Relaxed point defects in La2ZnO4 (Pnma)

Each is one defect in a periodic cell, named by the atoms that it adds and removes. Nearby atoms may have rearranged, and its site needn't be the most stable one. Unless it was free, the lattice is the bulk crystal's, which may come from another functional.

One interstitial H atom (HLa24O48Zn12, charge +1), loosely relaxed in r2SCAN:
85
Lattice="0 0 11.0442 11.3891 0 0 0 11.5047 0" pbc="T T T"
O 2.87 0.959 0.417
O 2.885 4.775 0.391
O 2.884 8.646 0.39
La 4.409 2.885 1.038
La 4.394 6.712 1.02
La 4.406 10.536 1.04
O 5.875 0.957 1.172
O 5.887 4.784 1.159
O 5.887 8.639 1.158
Zn 9.241 2.874 1.275
Zn 9.233 6.711 1.277
Zn 9.239 10.549 1.274
O 11.016 2.855 1.918
O 11.012 6.712 1.906
O 11.014 10.565 1.918
La 1.115 4.792 2.129
La 1.116 8.63 2.129
La 1.124 0.957 2.218
O 2.503 6.711 2.638
O 2.519 2.881 2.676
O 2.519 10.54 2.676
O 8.191 2.879 2.853
O 8.199 6.712 2.862
O 8.191 10.544 2.853
La 6.799 0.96 3.383
La 6.802 4.8 3.371
La 6.801 8.623 3.37
O 5.319 2.883 3.644
O 5.305 6.711 3.573
O 5.321 10.541 3.643
Zn 3.537 6.711 4.23
Zn 3.54 2.843 4.268
O 0.212 4.788 4.331
O 0.209 8.631 4.33
Zn 3.541 10.579 4.268
O 0.205 0.961 4.392
La 10.082 2.892 4.475
La 10.115 6.707 4.472
La 10.084 10.534 4.476
O 8.582 0.96 5.092
O 8.592 4.801 5.085
O 8.594 8.622 5.084
O 2.804 6.71 5.926
O 2.826 2.78 5.984
O 2.827 10.642 5.984
La 1.217 0.957 6.523
La 1.281 4.791 6.534
La 1.282 8.632 6.531
O 11.167 2.882 6.675
O 11.201 6.712 6.7
O 11.166 10.538 6.675
Zn 7.844 0.958 6.783
Zn 7.894 4.836 6.787
Zn 7.895 8.587 6.786
O 6.053 0.957 7.387
O 6.1 4.828 7.388
O 6.102 8.595 7.388
La 4.685 2.957 7.57
La 4.682 10.463 7.572
La 4.577 6.713 7.654
O 3.211 4.775 8.146
O 3.21 8.647 8.145
O 8.861 0.958 8.379
O 8.883 4.819 8.393
O 8.883 8.604 8.392
O 3.322 0.959 8.534
La 10.235 2.904 8.862
La 10.306 6.709 8.91
La 10.238 10.518 8.863
O 0.344 0.958 8.979
O 0.391 4.769 9.086
O 0.39 8.649 9.086
H 4.003 0.96 9.229
Zn 2.165 4.758 9.733
Zn 2.164 8.663 9.733
O 5.472 2.845 9.819
O 5.473 10.578 9.821
Zn 1.882 0.959 9.938
O 5.49 6.711 9.855
La 6.996 0.961 10.021
La 6.98 4.8 10.02
La 6.978 8.619 10.019
O 8.501 2.884 10.624
O 8.498 6.712 10.625
O 8.499 10.537 10.623

One interstitial H atom (HLa24O48Zn12, charge -1), relaxed in r2SCAN:
85
Lattice="0 0 11.0442 11.3891 0 0 0 11.5047 0" pbc="T T T"
O 2.896 0.959 0.419
O 2.9 4.827 0.398
O 2.897 8.593 0.398
La 4.402 2.893 1.045
La 4.405 6.713 1.034
La 4.399 10.526 1.042
O 5.886 0.956 1.176
O 5.905 4.797 1.172
O 5.906 8.625 1.171
Zn 9.246 2.848 1.284
Zn 9.206 6.711 1.278
Zn 9.244 10.575 1.283
O 11.014 2.842 1.938
O 10.984 6.712 1.901
O 11.012 10.581 1.938
La 1.103 4.795 2.127
La 1.104 8.629 2.128
La 1.194 0.958 2.235
O 2.506 2.982 2.601
O 2.506 10.44 2.6
O 2.497 6.711 2.652
O 8.191 2.872 2.862
O 8.183 6.712 2.87
O 8.191 10.549 2.862
La 6.764 0.96 3.389
La 6.782 4.781 3.387
La 6.781 8.639 3.386
O 5.305 2.891 3.597
O 5.307 6.71 3.602
O 5.306 10.531 3.596
Zn 3.5 2.587 4.231
Zn 3.532 6.711 4.238
Zn 3.5 10.835 4.23
H 3.055 0.959 4.27
O 0.175 4.796 4.335
O 0.173 8.625 4.335
O 0.155 0.961 4.36
La 10.086 2.877 4.487
La 10.093 6.709 4.483
La 10.088 10.548 4.487
O 8.559 0.959 5.105
O 8.567 4.789 5.107
O 8.569 8.635 5.106
O 2.801 6.71 5.934
O 2.807 2.997 5.975
O 2.809 10.425 5.974
La 1.345 0.957 6.472
La 1.293 4.791 6.533
La 1.295 8.633 6.533
O 11.195 2.859 6.691
O 11.154 6.712 6.693
O 11.193 10.562 6.691
Zn 7.833 0.959 6.8
Zn 7.848 4.789 6.804
Zn 7.85 8.634 6.803
O 6.056 0.958 7.425
O 6.074 4.794 7.438
O 6.075 8.629 7.437
La 4.567 2.892 7.651
La 4.581 6.712 7.66
La 4.565 10.529 7.651
O 3.179 0.959 8.164
O 3.191 4.823 8.191
O 3.191 8.6 8.192
O 8.87 0.959 8.385
O 8.88 4.786 8.389
O 8.881 8.638 8.39
La 10.286 2.864 8.887
La 10.273 6.71 8.889
La 10.288 10.56 8.887
O 0.369 4.794 9.14
O 0.368 8.628 9.138
O 0.375 0.96 9.151
Zn 2.156 0.959 9.767
Zn 2.146 4.82 9.764
Zn 2.144 8.602 9.763
O 5.489 2.882 9.865
O 5.501 6.71 9.864
O 5.491 10.543 9.864
La 6.962 0.962 10.017
La 6.977 4.789 10.015
La 6.976 8.631 10.014
O 8.506 2.868 10.632
O 8.492 6.711 10.619
O 8.504 10.555 10.632

One interstitial H atom (HLa16O32Zn8, net moment 1 μB), relaxed in r2SCAN with the lattice free:
57
Lattice="-0.0155 7.6766 -0.0106 -0.003 -0.0153 10.9771 11.3527 11.4765 10.9583" pbc="T T T"
La 1.083 4.808 2.084
La 1.113 8.626 2.142
O 2.458 2.882 2.643
O 2.47 6.721 2.615
Zn 3.498 6.227 4.203
Zn 3.46 11.146 4.174
O 0.165 0.952 4.321
O 0.156 4.805 4.289
O 2.734 2.831 5.836
O 2.792 6.775 5.91
La 1.288 4.803 6.474
La 1.3 8.63 6.458
La 4.591 10.572 7.227
O 6.095 8.63 7.346
O 6.1 12.459 7.421
La 4.581 6.728 7.569
O 3.245 4.742 8.044
O 3.293 8.743 8.154
O 0.435 0.933 9.055
O 0.442 4.783 9.082
H 4.551 9.692 9.603
Zn 2.253 4.727 9.653
Zn 2.172 8.655 9.687
O 5.228 10.387 9.732
O 5.494 6.693 9.791
La 6.936 12.453 9.929
La 7.02 8.532 9.979
O 8.391 10.515 10.55
O 8.422 14.305 10.552
O 2.913 4.754 11.374
O 2.927 8.642 11.367
La 4.386 6.692 12.045
O 5.892 8.624 12.149
O 5.875 12.408 12.114
La 4.345 10.529 12.178
Zn 9.148 10.533 12.241
Zn 9.172 14.321 12.246
O 10.956 14.337 12.811
O 10.927 18.204 12.791
O 8.139 10.526 13.831
O 8.143 14.365 13.82
La 6.732 8.601 14.388
La 6.741 12.454 14.365
O 5.271 6.697 14.52
O 5.254 10.524 14.637
La 10.05 10.514 15.423
La 10.057 14.359 15.417
O 8.547 16.273 16.046
O 8.538 12.446 16.053
O 11.131 14.357 17.63
O 11.116 18.178 17.629
Zn 7.887 8.587 17.761
Zn 7.877 12.442 17.759
O 8.881 12.413 19.349
O 8.88 16.233 19.344
La 10.294 10.495 19.841
La 10.306 14.331 19.827

One O vacancy (La24O47Zn12, charge +2), relaxed in HSE06:
83
Lattice="0 0 11.0442 11.3891 0 0 0 11.5047 0" pbc="T T T"
O 2.885 0.955 0.367
O 2.869 4.772 0.42
O 2.868 8.649 0.422
La 4.396 6.709 1.04
La 4.424 2.905 1.057
La 4.425 10.517 1.059
O 5.853 0.957 1.152
O 5.884 4.789 1.166
O 5.884 8.631 1.166
Zn 9.278 2.87 1.255
Zn 9.284 6.706 1.287
Zn 9.279 10.556 1.255
O 11.055 2.856 1.905
O 11.052 6.709 1.949
O 11.057 10.57 1.903
La 1.139 4.79 2.183
La 1.138 8.631 2.184
La 1.125 0.96 2.275
O 2.545 2.853 2.725
O 2.529 6.708 2.662
O 2.544 10.573 2.726
O 8.211 2.886 2.83
O 8.21 10.534 2.828
O 8.224 6.708 2.857
La 6.816 0.957 3.346
La 6.814 4.807 3.362
La 6.815 8.614 3.361
O 5.348 2.881 3.641
O 5.331 6.709 3.572
O 5.347 10.54 3.642
Zn 3.583 2.81 4.32
Zn 3.569 6.704 4.254
Zn 3.583 10.613 4.32
O 0.112 0.955 4.365
O 0.199 4.783 4.364
O 0.201 8.637 4.363
La 10.035 2.912 4.464
La 10.123 6.711 4.465
La 10.034 10.507 4.464
O 8.514 0.954 5.109
O 8.574 4.814 5.084
O 8.571 8.611 5.085
O 2.819 6.704 5.952
O 2.875 2.711 6.059
O 2.871 10.699 6.058
La 1.146 0.956 6.407
La 1.269 4.793 6.547
La 1.268 8.623 6.547
O 11.136 2.894 6.649
O 11.136 10.522 6.649
O 11.211 6.706 6.706
Zn 7.767 0.952 6.801
Zn 7.872 4.847 6.785
Zn 7.87 8.58 6.786
O 6.07 4.829 7.387
O 6.069 8.596 7.391
O 5.979 0.956 7.497
La 4.717 3.028 7.636
La 4.714 10.393 7.639
La 4.542 6.709 7.712
O 3.193 4.771 8.181
O 3.192 8.647 8.182
O 8.855 0.954 8.363
O 8.864 4.813 8.387
O 8.863 8.608 8.388
O 0.528 0.952 8.849
La 10.206 2.917 8.818
La 10.207 10.5 8.82
La 10.299 6.71 8.902
O 0.367 4.762 9.078
O 0.367 8.654 9.078
O 5.475 2.888 9.836
Zn 2.131 4.768 9.767
Zn 2.131 8.65 9.769
O 5.475 10.532 9.839
O 5.519 6.71 9.878
Zn 1.799 0.951 10.049
La 6.967 0.956 10.026
La 7 4.814 10.07
La 7.001 8.606 10.072
O 8.519 2.878 10.604
O 8.536 6.707 10.635
O 8.519 10.545 10.605

One O vacancy (La24O47Zn12, charge +1, atomic moments summing to 0.4 μB), relaxed in HSE06:
83
Lattice="0 0 11.0442 11.3891 0 0 0 11.5047 0" pbc="T T T"
O 2.843 0.954 0.384
O 2.864 4.781 0.423
O 2.864 8.638 0.423
La 4.393 2.877 1.035
La 4.398 6.707 1.032
La 4.393 10.543 1.036
O 5.86 0.956 1.154
O 5.876 4.787 1.166
O 5.876 8.632 1.166
Zn 9.268 2.873 1.268
Zn 9.281 6.705 1.289
Zn 9.269 10.552 1.268
O 11.038 2.875 1.931
O 11.039 10.547 1.931
O 11.049 6.708 1.953
La 1.124 0.958 2.167
La 1.138 4.789 2.187
La 1.139 8.631 2.188
O 2.53 2.856 2.704
O 2.529 6.707 2.665
O 2.529 10.568 2.705
O 8.207 2.879 2.844
O 8.207 10.543 2.843
O 8.219 6.707 2.859
La 6.806 0.957 3.348
La 6.81 4.798 3.355
La 6.81 8.622 3.354
O 5.333 2.877 3.625
O 5.334 6.708 3.584
O 5.334 10.546 3.626
Zn 3.564 2.822 4.301
Zn 3.567 6.704 4.256
Zn 3.565 10.604 4.301
O 0.149 0.956 4.359
O 0.2 4.788 4.369
O 0.202 8.632 4.368
La 10.064 2.894 4.468
La 10.11 6.71 4.479
La 10.064 10.526 4.467
O 8.523 0.954 5.111
O 8.565 4.803 5.093
O 8.564 8.621 5.093
O 2.853 2.757 6.034
O 2.816 6.705 5.952
O 2.853 10.663 6.034
La 1.162 0.956 6.466
La 1.266 4.791 6.558
La 1.265 8.627 6.557
O 11.148 2.886 6.664
O 11.201 6.707 6.698
O 11.149 10.532 6.664
Zn 7.773 0.952 6.805
Zn 7.855 4.812 6.797
Zn 7.854 8.615 6.797
O 6.052 4.798 7.413
O 6.052 8.626 7.414
O 5.983 0.956 7.488
La 4.656 2.986 7.674
La 4.552 6.71 7.709
La 4.654 10.436 7.676
O 3.187 4.791 8.184
O 3.185 8.629 8.183
O 8.85 0.955 8.373
O 8.863 4.798 8.394
O 8.862 8.624 8.394
La 10.251 2.881 8.858
La 10.275 6.709 8.885
La 10.252 10.538 8.858
O 0.459 0.955 8.963
O 0.362 4.778 9.082
O 0.362 8.64 9.081
Zn 2.201 0.947 9.686
Zn 2.125 4.756 9.77
Zn 2.126 8.662 9.77
O 5.495 2.89 9.856
O 5.52 6.709 9.877
O 5.496 10.529 9.857
La 6.97 0.956 10.024
La 6.999 4.804 10.06
La 7 8.617 10.061
O 8.523 2.869 10.616
O 8.535 6.707 10.637
O 8.523 10.554 10.616

One O vacancy (La24O47Zn12), relaxed in HSE06:
83
Lattice="0 0 11.0442 11.3891 0 0 0 11.5047 0" pbc="T T T"
O 2.824 0.955 0.419
O 2.86 4.788 0.419
O 2.862 8.632 0.419
La 4.365 2.857 1.004
La 4.402 6.706 1.025
La 4.366 10.564 1.004
O 5.858 0.957 1.151
O 5.873 4.789 1.168
O 5.871 8.628 1.168
Zn 9.266 2.875 1.274
Zn 9.277 6.704 1.293
Zn 9.268 10.55 1.275
O 11.036 2.888 1.932
O 11.038 10.534 1.933
O 11.047 6.707 1.955
La 1.134 0.958 2.119
La 1.14 4.79 2.186
La 1.14 8.629 2.187
O 2.526 2.871 2.694
O 2.532 6.707 2.664
O 2.526 10.552 2.694
O 8.208 2.877 2.851
O 8.215 6.707 2.863
O 8.208 10.545 2.851
La 6.801 0.957 3.344
La 6.806 8.63 3.349
La 6.804 4.791 3.351
O 5.334 2.871 3.631
O 5.338 6.708 3.595
O 5.335 10.552 3.631
Zn 3.558 2.832 4.291
Zn 3.569 6.704 4.256
Zn 3.559 10.595 4.291
O 0.153 0.956 4.359
O 0.198 4.792 4.367
O 0.199 8.628 4.367
La 10.084 2.88 4.475
La 10.103 6.709 4.488
La 10.083 10.54 4.476
O 8.525 0.955 5.107
O 8.56 4.8 5.097
O 8.56 8.623 5.097
O 2.815 6.705 5.948
O 2.839 2.793 6.016
O 2.84 10.632 6.015
La 1.173 0.957 6.533
La 1.268 4.79 6.565
La 1.267 8.629 6.564
O 11.153 2.888 6.673
O 11.191 6.708 6.696
O 11.156 10.532 6.673
Zn 7.769 0.952 6.799
Zn 7.846 4.803 6.804
Zn 7.846 8.622 6.805
O 6.048 4.795 7.429
O 6.049 8.624 7.43
O 5.982 0.956 7.473
La 4.615 2.957 7.691
La 4.563 6.708 7.701
La 4.614 10.465 7.692
O 3.184 4.808 8.179
O 3.184 8.612 8.176
O 8.833 0.955 8.373
O 8.859 4.804 8.398
O 8.86 8.62 8.399
La 10.276 2.85 8.884
La 10.263 6.71 8.884
La 10.279 10.57 8.885
O 0.377 0.959 9.034
O 0.359 4.786 9.084
O 0.361 8.633 9.083
Zn 2.412 0.94 9.518
Zn 2.125 4.728 9.763
Zn 2.127 8.691 9.762
O 5.524 2.899 9.863
O 5.518 6.709 9.879
O 5.525 10.517 9.863
La 6.971 0.954 10.015
La 7 4.799 10.048
La 7.002 8.622 10.048
O 8.523 2.866 10.625
O 8.536 6.706 10.644
O 8.525 10.558 10.626

One interstitial Cl atom (ClLa24O48Zn12, net moment 1 μB), relaxed in r2SCAN with the lattice free:
85
Lattice="-0.0014 -0.0042 11.0934 11.388 -0.0513 -0.0014 11.3345 11.4995 11.0875" pbc="T T T"
O 5.955 0.962 1.131
La 1.108 0.963 2.058
La 6.818 0.964 3.332
O 5.304 2.884 3.517
Zn 3.549 2.932 4.179
O 11.601 0.929 4.276
La 10.081 2.868 4.406
O 8.569 0.954 5.108
O 8.533 4.787 5.078
O 14.237 2.888 5.881
La 1.372 0.995 6.332
La 12.656 4.807 6.518
O 11.231 2.814 6.647
O 11.149 6.725 6.644
Zn 7.641 4.89 6.673
Zn 7.836 0.919 6.8
O 5.946 4.836 7.417
O 6.076 0.99 7.473
La 4.517 2.909 7.714
La 15.875 6.723 7.711
O 3.067 0.965 8.162
O 14.494 4.77 8.204
O 8.704 4.959 8.269
O 8.927 0.942 8.37
La 10.001 3.08 8.626
La 10.203 6.755 8.837
O 11.653 4.822 9.004
O 11.75 8.498 8.998
Zn 2.385 0.569 9.841
Zn 13.386 4.754 9.762
Zn 13.475 8.86 9.799
O 5.483 2.887 9.878
O 16.843 6.715 9.88
La 6.995 0.975 10.043
La 6.901 4.857 10.04
La 18.329 8.632 10.035
Cl 11.648 1.637 10.345
O 8.482 2.99 10.602
O 8.476 6.76 10.629
O 19.876 10.548 10.665
O 14.187 4.757 11.428
O 3.052 0.933 11.545
O 14.278 8.549 11.476
La 4.387 2.873 12.083
La 15.719 6.694 12.08
La 15.784 10.516 12.12
O 5.853 4.827 12.211
O 17.28 8.592 12.231
Zn 9.254 2.913 12.283
Zn 9.211 6.737 12.32
Zn 20.587 10.528 12.363
O 10.975 6.712 12.973
O 10.935 2.889 13.138
O 10.919 10.541 13.121
La 12.464 4.775 13.208
La 12.46 8.642 13.18
O 13.866 2.843 13.71
O 13.849 6.699 13.745
O 13.842 10.544 13.714
O 8.175 2.878 13.874
O 8.181 6.734 13.912
O 19.539 10.524 13.948
La 6.785 4.803 14.389
La 18.164 8.587 14.439
O 16.665 10.516 14.625
O 16.667 6.67 14.665
Zn 14.901 6.699 15.318
Zn 14.904 10.518 15.272
O 11.559 4.798 15.425
O 11.551 8.651 15.426
La 10.083 6.723 15.55
La 21.441 10.509 15.559
O 8.539 8.64 16.209
O 14.169 6.725 17.015
O 14.207 10.552 16.973
La 12.648 8.648 17.628
O 11.221 10.65 17.846
Zn 19.192 8.637 17.895
O 17.426 8.623 18.546
La 15.942 10.534 18.746
O 14.533 8.668 19.288
O 8.857 8.739 19.482
La 21.666 10.503 20.049
O 16.838 10.556 20.961
O 12.511 10.55 21.153

One interstitial S atom (La24O48SZn12), relaxed in r2SCAN with the lattice free:
85
Lattice="0.0048 0.0473 11.0922 11.416 -0.0349 0.0049 11.3859 11.5325 11.1455" pbc="T T T"
O 5.873 0.952 1.164
La 1.08 0.942 2.123
O 8.2 2.863 2.884
La 6.946 0.816 3.269
O 5.072 2.936 3.685
Zn 3.112 2.931 4.281
O 11.647 0.957 4.361
La 10.11 2.848 4.555
O 8.675 0.833 5.15
S 5.789 2.485 5.193
O 8.618 4.816 5.204
O 14.126 2.927 6.037
La 1.274 0.983 6.604
La 12.657 4.818 6.642
O 11.184 2.869 6.743
Zn 7.846 0.955 6.802
O 11.193 6.733 6.763
Zn 7.796 4.796 6.863
O 6.158 1.012 7.657
O 6.094 4.905 7.663
La 4.539 2.95 7.782
La 15.988 6.741 7.773
O 3.18 0.985 8.222
O 14.563 4.833 8.264
O 8.921 0.963 8.397
O 8.885 4.807 8.441
O 8.86 8.65 8.46
La 10.27 2.882 8.942
La 10.261 6.732 8.962
O 11.79 0.955 9.159
O 11.762 4.814 9.189
O 11.775 8.641 9.203
Zn 2.137 0.974 9.803
Zn 13.523 4.832 9.843
Zn 13.541 8.649 9.858
La 7.005 0.989 10.038
O 5.492 2.926 9.964
O 16.895 6.731 9.987
La 6.989 4.84 10.09
La 18.38 8.637 10.113
O 8.517 2.895 10.697
O 8.51 6.748 10.728
O 19.919 10.541 10.732
O 2.869 0.989 11.49
O 14.272 4.816 11.522
O 14.276 8.634 11.552
La 4.397 2.909 12.079
La 15.821 6.699 12.179
La 15.799 10.546 12.167
O 5.875 4.802 12.338
O 17.302 8.621 12.332
Zn 9.243 2.917 12.387
Zn 9.239 6.751 12.416
Zn 20.699 10.484 12.392
O 11.006 2.896 13.036
O 11.007 6.76 13.062
O 11.029 10.549 13.06
La 12.469 4.838 13.235
La 12.54 8.649 13.315
O 13.888 2.896 13.686
O 13.919 6.703 13.814
O 13.913 10.591 13.82
O 8.207 6.718 14.006
O 19.668 10.47 13.988
La 6.85 4.835 14.547
La 18.21 8.595 14.536
O 16.735 10.527 14.702
O 16.731 6.684 14.778
Zn 14.949 6.711 15.404
Zn 14.98 10.607 15.396
O 11.619 4.812 15.472
O 11.628 8.656 15.513
La 10.12 6.746 15.657
La 21.551 10.527 15.672
O 8.579 8.647 16.273
O 14.227 6.771 17.098
O 14.237 10.621 17.084
La 12.716 8.686 17.721
O 11.211 10.586 17.864
Zn 19.253 8.657 17.966
O 17.485 8.704 18.611
La 16.003 10.635 18.841
O 14.593 8.718 19.37
La 21.682 10.574 20.063
O 16.895 10.589 21.062

One interstitial Co atom (CoLa24O48Zn12, net moment 3 μB), relaxed in r2SCAN with the lattice free:
85
Lattice="0.0119 0 11.0383 11.3837 0 0.0122 11.3956 11.5087 11.0505" pbc="T T T"
O 5.802 0.957 1.356
La 1.009 0.957 2.151
O 8.125 2.825 2.949
O 5.245 2.981 3.636
La 6.732 0.957 3.668
Zn 3.454 2.897 4.203
O 11.615 0.957 4.374
La 10.09 2.874 4.5
O 8.582 4.829 5.102
O 8.687 0.957 5.177
O 14.142 2.887 5.908
O 5.95 0.957 6.487
La 1.276 0.957 6.581
La 12.658 4.797 6.56
O 11.167 2.897 6.728
O 11.166 6.711 6.727
Zn 7.81 0.957 6.84
Zn 7.884 4.835 6.794
La 4.66 2.887 7.361
O 6.116 4.809 7.448
La 15.952 6.711 7.683
O 3.371 0.957 8.035
O 14.617 4.735 8.14
O 8.889 4.809 8.393
O 8.889 8.613 8.393
O 8.71 0.957 8.468
O 11.691 0.957 8.935
La 10.258 2.918 8.924
La 10.312 6.711 8.937
O 11.793 4.786 9.134
O 11.793 8.637 9.134
Zn 4.245 0.957 9.735
Zn 13.592 4.662 9.734
Zn 13.592 8.761 9.734
O 5.425 2.574 9.773
O 16.876 6.711 9.866
La 6.982 4.784 9.991
La 18.366 8.638 10.003
Co 1.609 0.957 10.098
La 7.243 0.957 10.421
O 8.435 6.711 10.595
O 8.517 3.001 10.717
O 19.9 10.422 10.729
O 2.991 0.957 11.274
O 14.29 4.779 11.445
O 14.29 8.644 11.445
La 15.769 6.711 12.064
La 4.416 2.916 12.191
O 5.895 4.77 12.162
O 17.279 8.653 12.174
La 15.8 10.506 12.203
Zn 9.224 6.711 12.267
Zn 9.23 2.412 12.429
Zn 20.613 11.01 12.441
O 11.003 6.711 12.87
O 10.97 2.912 13.097
O 10.97 10.51 13.097
La 12.457 4.792 13.15
La 12.457 8.631 13.15
O 13.873 2.842 13.652
O 13.878 6.711 13.683
O 13.873 10.581 13.652
O 8.232 6.711 13.87
O 19.52 10.598 13.999
La 6.854 4.794 14.378
La 18.238 8.629 14.39
O 16.695 6.711 14.589
O 16.641 10.442 14.687
Zn 14.929 6.711 15.261
Zn 14.85 10.525 15.253
O 11.624 4.823 15.387
O 11.624 8.599 15.387
La 10.126 6.711 15.521
La 21.485 10.548 15.551
O 8.594 8.594 16.141
O 14.154 10.535 16.946
O 14.223 6.711 16.967
La 12.669 8.625 17.598
Zn 19.28 8.587 17.845
O 11.179 10.526 17.766
La 16.055 10.535 18.411
O 17.511 8.614 18.499
O 14.629 8.688 19.178
La 21.654 10.504 19.975
O 16.821 10.849 20.823

One interstitial Fe atom (FeLa24O48Zn12, net moment 4 μB), relaxed in r2SCAN with the lattice free:
85
Lattice="-0.024 0.002 11.1507 11.378 0.0094 -0.0245 11.3635 11.5423 11.1282" pbc="T T T"
O 5.871 0.976 1.158
La 1.141 0.975 2.221
La 6.929 1.073 3.228
O 5.362 2.877 3.593
Zn 3.612 2.875 4.297
O 11.577 0.978 4.386
La 10.108 2.913 4.554
O 8.568 1.024 5.17
O 8.551 4.822 5.166
O 2.867 2.884 5.982
La 1.302 0.975 6.621
La 12.696 4.827 6.592
O 11.219 2.916 6.723
O 11.216 6.742 6.723
Fe 7.67 0.824 6.802
Zn 7.782 4.785 6.847
O 6.038 4.812 7.551
O 6.065 1.009 7.804
La 4.565 2.899 7.806
La 15.939 6.738 7.78
O 3.125 0.987 8.313
O 8.807 1.015 8.328
O 14.522 4.81 8.278
O 8.828 4.833 8.435
O 8.834 8.684 8.376
La 10.225 2.913 8.894
La 10.22 6.763 8.893
O 11.698 0.987 9.151
O 11.714 4.834 9.158
O 11.7 8.683 9.159
Zn 2.054 0.985 9.886
Zn 13.457 4.825 9.853
Zn 13.432 8.666 9.87
O 5.477 2.93 10.012
O 16.859 6.717 9.987
La 6.979 0.992 10.1
La 6.972 4.821 10.124
La 18.36 8.655 10.055
O 8.525 2.895 10.722
O 8.522 6.751 10.719
O 19.908 10.611 10.691
O 14.207 4.83 11.54
O 14.208 8.685 11.543
O 2.823 0.963 11.564
La 15.755 6.742 12.148
La 15.758 10.591 12.137
La 4.369 2.91 12.172
O 5.858 4.818 12.346
O 17.233 8.67 12.278
Zn 9.311 2.939 12.383
Zn 9.31 6.709 12.38
Zn 20.669 10.604 12.369
O 11.035 2.908 13.096
O 11.036 6.751 13.092
O 11.025 10.593 13.111
La 12.507 4.83 13.35
La 12.499 8.668 13.347
O 13.908 2.901 13.844
O 13.911 6.754 13.845
O 13.947 10.592 13.856
O 8.248 2.957 13.969
O 8.245 6.678 13.962
O 19.605 10.605 13.96
La 18.285 8.581 14.362
La 6.793 4.822 14.541
O 16.718 6.771 14.722
O 16.754 10.586 14.862
Zn 14.968 6.77 15.425
O 11.563 4.826 15.541
O 11.557 8.674 15.537
Zn 14.918 10.588 15.459
La 10.074 6.743 15.705
La 21.454 10.595 15.672
O 8.525 8.607 16.283
Zn 17.687 10.647 16.605
O 14.216 6.756 17.108
O 14.206 10.591 17.155
La 12.659 8.669 17.749
Zn 19.062 8.939 17.949
O 11.193 10.593 17.862
O 17.389 8.595 18.871
La 15.874 10.582 19.038
O 14.476 8.656 19.446
La 21.557 10.611 19.997
O 16.836 10.59 21.167

One interstitial C atom (CLa24O48Zn12), relaxed in r2SCAN with the lattice free:
85
Lattice="0.0467 0.0025 11.1199 11.3228 0.0471 0.0477 11.4168 11.5864 11.1705" pbc="T T T"
O 5.817 0.981 1.124
La 1.09 0.919 2.068
La 6.788 0.913 3.267
O 5.383 2.928 3.494
Zn 3.633 2.946 4.198
O 11.51 1.091 4.355
La 10.099 2.979 4.812
O 8.461 1.134 5.104
O 8.507 4.798 5.139
O 2.947 2.949 5.916
La 1.472 0.964 6.316
La 12.684 4.928 6.68
Zn 7.741 1.013 6.803
O 11.3 2.877 6.823
Zn 7.779 4.844 6.838
O 11.179 6.813 6.798
O 5.994 0.976 7.526
O 6.043 4.792 7.516
La 4.54 2.935 7.786
La 15.964 6.809 7.807
O 2.9 0.986 8.309
O 8.894 0.971 8.299
O 14.52 4.91 8.337
O 8.882 4.889 8.378
O 8.858 8.828 8.56
La 10.212 2.99 8.948
La 10.252 6.809 9.035
O 11.727 4.889 9.208
O 11.762 8.734 9.15
Zn 1.931 1.045 9.906
O 5.448 2.917 9.949
Zn 13.465 4.904 9.916
Zn 13.487 8.708 9.886
La 6.914 1.005 9.997
O 16.891 6.824 10.011
La 7.079 4.802 10.154
O 11.348 1.156 10.273
La 18.369 8.644 10.276
O 8.481 2.776 10.522
O 8.538 6.635 10.736
O 20.126 11.202 10.994
O 2.902 0.979 11.515
Zn 9.584 1.264 11.482
O 14.186 4.908 11.605
O 14.197 8.71 11.578
La 4.404 2.903 12.141
La 15.74 6.805 12.203
La 15.756 10.646 12.175
O 5.901 4.835 12.283
Zn 9.303 7.463 12.426
O 17.189 8.705 12.365
Zn 20.649 9.959 12.513
C 9.659 2.485 13.034
O 11.035 6.736 13.217
O 10.753 3.111 13.315
La 12.409 8.727 13.322
O 11.032 10.69 13.257
La 12.522 4.971 13.429
O 8.611 2.826 13.697
O 13.893 10.676 13.837
O 13.841 2.929 13.857
O 13.917 6.817 13.899
O 8.265 6.74 14.026
O 19.599 10.691 14.106
La 6.892 4.92 14.409
La 18.269 8.734 14.507
O 16.728 10.667 14.693
O 16.732 6.769 14.777
Zn 14.987 10.607 15.377
Zn 14.985 6.808 15.469
O 11.62 4.867 15.641
O 11.593 8.742 15.562
La 10.115 6.806 15.659
La 21.445 10.724 15.672
O 19.947 8.776 16.381
O 14.339 10.607 17.1
O 14.254 6.807 17.159
La 12.689 8.731 17.765
O 11.366 10.763 17.951
Zn 19.245 8.812 18.087
O 17.449 8.739 18.65
La 15.968 10.599 18.965
O 14.587 8.712 19.428
La 21.672 10.721 20.179
O 16.938 10.585 21.125
